Relaxed structures: Pmc21 ScAlN2(110) [wurtzite (10-10)] on Fm-3m CaS(100)

3 cells of ScAlN2(110) on 6 of CaS(100), with [1-11] along [011]; the film is strained by +1.0% and −4.5% in the plane and +2.1% along its normal. The learned potential PET-MAD placed the film on the substrate, for up to three pairs of terminations. DFT then relaxed up to 6 Å on each side of the interface, with the rest of the substrate held and the rest of the film rigid, and the same atoms of each slab alone.

The interface (42 Al, 42 Ca, 84 N, 42 S and 42 Sc atoms), relaxed in r2SCAN+rVV10:
252
Lattice="8.0386 0 0 0 12.0579 0 0 0 51.84" pbc="T T F"
S 2.013 2.008 6.66
S 6.032 2.008 6.66
Ca 0.003 4.017 6.741
Ca 4.023 4.017 6.741
S 2.013 6.027 6.66
S 6.032 6.027 6.66
Ca 0.003 8.036 6.741
Ca 4.023 8.036 6.741
S 2.013 10.046 6.66
S 6.032 10.046 6.66
Ca 0.003 12.055 6.741
Ca 4.023 12.055 6.741
S 0 -0.001 9.534
S 4.02 -0.001 9.534
Ca 2.012 2.009 9.5
Ca 6.031 2.009 9.5
S 0 4.019 9.534
S 4.02 4.019 9.534
Ca 2.012 6.028 9.5
Ca 6.031 6.028 9.5
S 0 8.038 9.534
S 4.02 8.038 9.534
Ca 2.012 10.047 9.5
Ca 6.031 10.047 9.5
Ca 0 0 12.357
Ca 4.019 0 12.357
S 2.01 2.01 12.357
S 6.029 2.01 12.357
Ca 0 4.019 12.357
Ca 4.019 4.019 12.357
S 2.01 6.029 12.357
S 6.029 6.029 12.357
Ca 0 8.039 12.357
Ca 4.019 8.039 12.357
S 2.01 10.048 12.357
S 6.029 10.048 12.357
S 0 0 15.199
S 4.019 0 15.199
Ca 2.01 2.01 15.199
Ca 6.029 2.01 15.199
S 0 4.019 15.199
S 4.019 4.019 15.199
Ca 2.01 6.029 15.199
Ca 6.029 6.029 15.199
S 0 8.039 15.199
S 4.019 8.039 15.199
Ca 2.01 10.048 15.199
Ca 6.029 10.048 15.199
Ca 0 0 18.041
Ca 4.019 0 18.041
S 2.01 2.01 18.041
S 6.029 2.01 18.041
Ca 0 4.019 18.041
Ca 4.019 4.019 18.041
S 2.01 6.029 18.041
S 6.029 6.029 18.041
Ca 0 8.039 18.041
Ca 4.019 8.039 18.041
S 2.01 10.048 18.041
S 6.029 10.048 18.041
S 4.047 0.004 20.849
S 8.013 7.998 20.816
Ca 1.954 1.984 20.851
Ca 6.079 2.047 20.886
S 3.963 3.983 20.892
S 0.042 4.079 20.932
Ca 5.956 5.986 20.908
Ca 2.072 6.055 20.901
S 4.051 8.07 20.907
Ca 6.05 10.043 20.855
Ca 2.008 10.062 20.858
S 8.014 12.046 20.876
Ca 0.035 7.956 23.46
Ca 4.127 12.054 23.541
S 6.067 2.101 23.616
S 1.949 10.092 23.577
S 1.951 1.838 23.693
Ca 3.895 3.811 23.765
S 5.855 5.906 23.773
S 2.095 6.201 23.815
Ca 0.078 4.196 23.854
S 6.14 9.971 23.863
Ca 3.977 8.263 24.005
Ca 7.968 12.021 23.994
Sc 2.11 1.595 26.239
N 3.237 3.3 26.319
N 0.525 4.894 26.32
Sc 4.916 5.661 26.278
N 3.34 8.974 26.327
Sc 7.264 9.524 26.31
N 0.368 11.259 26.387
N 5.917 0.991 26.549
N 5.94 7.37 26.637
Al 2.238 7.594 26.62
Al 7.53 3.571 26.899
Al 4.869 11.689 26.946
Al 2.15 4.54 27.21
N 3.132 6.142 27.224
Sc 2.07 10.407 27.227
N 0.444 2.095 27.299
Al 7.484 0.488 27.375
Sc 4.808 2.476 27.373
Sc 7.587 6.437 27.382
N 0.682 8.259 27.39
Al 4.771 8.569 27.442
N 5.73 10.184 27.414
N 3.213 0.216 27.468
N 5.965 4.272 27.532
N 1.958 4.27 29.221
N 7.316 0.245 29.32
Sc 0.828 2.393 29.307
Sc 3.477 6.396 29.265
N 4.584 8.269 29.334
N 2.007 10.033 29.316
Al 3.537 0.503 29.392
N 4.665 1.99 29.399
Al 6.247 4.542 29.423
N 7.383 6.017 29.402
Al 0.91 8.529 29.352
Sc 6.182 10.457 29.376
N 7.203 3.136 30.203
N 1.846 7.146 30.2
N 4.491 11.18 30.216
Al 6.221 1.505 30.286
Al 0.884 5.51 30.278
Al 3.521 9.539 30.277
N 2.075 1.144 30.44
Sc 3.549 3.394 30.364
N 4.757 5.17 30.435
Sc 6.229 7.404 30.362
N 7.468 9.166 30.423
Sc 0.894 11.408 30.358
N 6.059 1.206 32.195
Sc 7.577 3.374 32.218
N 0.7 5.225 32.195
Sc 2.218 7.394 32.218
N 3.38 9.244 32.195
Sc 4.897 11.413 32.218
Al 2.323 1.44 32.318
Al 5.003 5.459 32.318
Al 7.682 9.478 32.318
N 3.422 2.956 32.366
N 6.102 6.975 32.366
N 0.743 10.995 32.366
N 3.258 0.057 33.172
Al 4.973 2.45 33.239
N 5.938 4.077 33.172
Al 7.653 6.469 33.239
N 0.579 8.096 33.172
Al 2.294 10.489 33.239
Sc 7.647 0.334 33.328
Sc 2.288 4.353 33.328
Sc 4.968 8.372 33.328
N 0.824 2.112 33.366
N 3.504 6.131 33.366
N 6.183 10.151 33.366
Sc 3.613 0.319 35.174
N 4.775 2.169 35.152
Sc 6.292 4.338 35.174
N 7.454 6.188 35.152
Sc 0.933 8.357 35.174
N 2.095 10.208 35.152
Al 1.038 2.403 35.275
N 2.138 3.92 35.323
Al 3.718 6.422 35.275
N 4.817 7.939 35.323
Al 6.398 10.442 35.275
N 7.497 11.958 35.323
N 1.973 1.021 36.129
N 4.653 5.04 36.129
N 7.332 9.059 36.129
Al 3.688 3.414 36.196
Al 6.368 7.433 36.196
Al 1.009 11.452 36.196
Sc 6.362 1.297 36.285
N 7.578 3.076 36.322
Sc 1.004 5.317 36.285
N 2.219 7.095 36.322
Sc 3.683 9.336 36.285
N 4.899 11.114 36.322
Sc 2.328 1.282 38.131
N 3.49 3.133 38.109
Sc 5.008 5.301 38.131
N 6.17 7.152 38.109
Sc 7.687 9.321 38.131
N 0.81 11.171 38.109
Al 7.792 3.367 38.231
Al 2.433 7.386 38.231
Al 5.113 11.405 38.231
N 6.212 0.864 38.28
N 0.853 4.883 38.28
N 3.532 8.902 38.28
N 0.689 1.984 39.085
N 3.368 6.003 39.085
N 6.048 10.023 39.085
Al 7.763 0.358 39.152
Sc 5.078 2.261 39.242
Al 2.404 4.377 39.152
Sc 7.757 6.28 39.242
Al 5.083 8.397 39.152
Sc 2.398 10.299 39.242
N 3.614 0.02 39.279
N 6.293 4.039 39.279
N 0.934 8.058 39.279
N 7.593 0.069 41.046
N 2.234 4.088 41.046
N 4.913 8.107 41.046
Sc 1.068 2.225 41.084
Sc 3.747 6.244 41.084
Sc 6.427 10.264 41.084
Al 3.848 0.287 41.194
N 4.95 1.812 41.25
Al 6.527 4.307 41.194
N 7.63 5.831 41.25
Al 1.168 8.326 41.194
N 2.271 9.85 41.25
Al 6.532 1.31 42.064
N 7.481 2.942 42.052
Al 1.173 5.33 42.064
N 2.122 6.961 42.052
Al 3.852 9.349 42.064
N 4.801 10.98 42.052
N 2.353 0.944 42.218
Sc 3.791 3.22 42.164
N 5.032 4.963 42.218
Sc 6.471 7.239 42.164
N 7.712 8.982 42.218
Sc 1.111 11.258 42.164
N 6.395 0.994 43.992
N 1.036 5.013 43.992
N 3.716 9.032 43.992
Sc 7.88 3.183 44.097
Sc 2.521 7.202 44.097
Sc 5.2 11.221 44.097
Al 2.566 1.206 44.185
N 3.634 2.765 44.195
Al 5.246 5.225 44.185
N 6.314 6.784 44.195
Al 7.925 9.244 44.185
N 0.955 10.803 44.195
Al 5.321 2.356 44.653
Al 8 6.375 44.653
Al 2.641 10.395 44.653
N 6.214 3.862 45.005
N 0.855 7.881 45.005
N 3.535 11.901 45.005
N 1.05 1.825 45.094
N 3.729 5.845 45.094
N 6.409 9.864 45.094
Sc 7.944 0.194 45.192
Sc 2.585 4.213 45.192
Sc 5.264 8.233 45.192

The strained slab of Pmc21 ScAlN2(110) [wurtzite (10-10)] alone (42 Al, 84 N and 42 Sc atoms), relaxed in r2SCAN+rVV10:
168
Lattice="8.0386 0 0 0 12.0579 0 0 0 32" pbc="T T F"
Sc 2.066 1.532 6.546
Sc 4.745 5.551 6.547
Sc 7.426 9.571 6.546
N 5.897 1.028 6.694
N 3.12 3.229 6.708
N 0.536 5.046 6.694
N 5.799 7.247 6.708
N 3.216 9.066 6.693
N 0.441 11.267 6.708
Al 7.54 3.659 7.069
Al 2.181 7.679 7.069
Al 4.862 11.699 7.069
N 0.401 2.143 7.512
N 3.079 6.162 7.511
N 5.759 10.181 7.511
Al 7.45 0.524 7.555
Sc 4.778 2.447 7.634
Al 2.091 4.543 7.554
Sc 7.458 6.466 7.634
Al 4.771 8.563 7.554
Sc 2.099 10.486 7.634
N 3.256 0.254 7.757
N 5.935 4.273 7.758
N 0.576 8.292 7.757
N 7.285 0.259 9.525
Sc 0.797 2.406 9.544
N 1.926 4.278 9.525
Sc 3.476 6.425 9.544
N 4.605 8.298 9.524
Sc 6.156 10.444 9.544
Al 3.546 0.518 9.673
N 4.662 2.008 9.674
Al 6.226 4.538 9.673
N 7.341 6.027 9.674
Al 0.867 8.557 9.672
N 1.982 10.046 9.674
Al 6.212 1.506 10.54
N 7.188 3.142 10.466
Al 0.853 5.525 10.54
N 1.829 7.161 10.466
Al 3.533 9.544 10.54
N 4.509 11.18 10.466
Sc 3.526 3.401 10.629
Sc 6.205 7.42 10.628
Sc 0.846 11.44 10.628
N 2.058 1.162 10.697
N 4.737 5.181 10.697
N 7.417 9.2 10.697
N 6.044 1.216 12.46
Sc 7.561 3.385 12.482
N 0.685 5.235 12.46
Sc 2.202 7.404 12.482
N 3.364 9.254 12.46
Sc 4.882 11.423 12.482
Al 2.308 1.45 12.582
N 3.407 2.966 12.631
Al 4.987 5.469 12.582
N 6.086 6.986 12.631
Al 7.667 9.488 12.582
N 0.727 11.005 12.631
N 3.243 0.067 13.436
N 5.922 4.087 13.436
N 0.563 8.106 13.436
Al 4.958 2.461 13.503
Al 7.637 6.48 13.503
Al 2.278 10.499 13.503
Sc 7.632 0.344 13.593
N 0.809 2.122 13.63
Sc 2.273 4.363 13.593
N 3.488 6.142 13.63
Sc 4.952 8.383 13.593
N 6.168 10.161 13.63
Sc 3.597 0.329 15.439
N 4.759 2.179 15.416
Sc 6.277 4.348 15.439
N 7.439 6.199 15.416
Sc 0.918 8.367 15.439
N 2.08 10.218 15.416
Al 1.023 2.413 15.539
Al 3.703 6.433 15.539
Al 6.382 10.452 15.539
N 2.122 3.93 15.587
N 4.802 7.949 15.587
N 7.481 11.969 15.587
N 1.958 1.031 16.393
N 4.638 5.05 16.393
N 7.317 9.07 16.393
Sc 6.347 1.308 16.55
Al 3.673 3.424 16.46
Sc 0.988 5.327 16.55
Al 6.353 7.443 16.46
Sc 3.668 9.346 16.55
Al 0.994 11.463 16.46
N 7.563 3.086 16.587
N 2.204 7.105 16.587
N 4.883 11.124 16.587
Sc 2.313 1.292 18.395
N 3.475 3.143 18.373
Sc 4.992 5.312 18.395
N 6.154 7.162 18.373
Sc 7.672 9.331 18.395
N 0.795 11.181 18.373
N 6.197 0.874 18.544
Al 7.777 3.377 18.496
N 0.837 4.893 18.544
Al 2.418 7.396 18.496
N 3.517 8.913 18.544
Al 5.098 11.416 18.496
N 0.673 1.994 19.349
N 3.353 6.014 19.349
N 6.032 10.033 19.349
Al 7.747 0.368 19.416
Al 2.388 4.388 19.416
Al 5.068 8.407 19.416
N 3.599 0.03 19.544
Sc 5.062 2.271 19.506
N 6.278 4.05 19.544
Sc 7.742 6.29 19.506
N 0.919 8.069 19.544
Sc 2.383 10.31 19.506
N 7.578 0.079 21.311
Sc 1.052 2.235 21.349
N 2.219 4.098 21.311
Sc 3.732 6.255 21.349
N 4.898 8.118 21.311
Sc 6.411 10.274 21.349
Al 3.832 0.298 21.458
N 4.935 1.822 21.514
Al 6.512 4.317 21.458
N 7.614 5.841 21.514
Al 1.153 8.336 21.458
N 2.256 9.861 21.514
Al 6.516 1.32 22.328
N 7.465 2.952 22.317
Al 1.157 5.34 22.328
N 2.106 6.971 22.317
Al 3.837 9.359 22.328
N 4.786 10.991 22.317
Sc 3.776 3.23 22.429
Sc 6.455 7.249 22.429
Sc 1.096 11.269 22.429
N 2.337 0.954 22.483
N 5.017 4.973 22.483
N 7.696 8.993 22.483
N 6.38 1.004 24.256
N 1.021 5.023 24.256
N 3.7 9.043 24.256
Al 2.551 1.216 24.449
Sc 7.864 3.193 24.361
Al 5.23 5.235 24.449
Sc 2.505 7.212 24.361
Al 7.91 9.254 24.449
Sc 5.185 11.231 24.361
N 3.619 2.775 24.46
N 6.298 6.794 24.46
N 0.939 10.814 24.46
Al 5.305 2.366 24.917
Al 7.985 6.386 24.917
Al 2.626 10.405 24.917
N 6.199 3.873 25.269
N 0.84 7.892 25.269
N 3.519 11.911 25.269
N 1.035 1.835 25.359
N 3.714 5.855 25.359
N 6.394 9.874 25.359
Sc 7.928 0.204 25.456
Sc 2.569 4.224 25.456
Sc 5.249 8.243 25.456
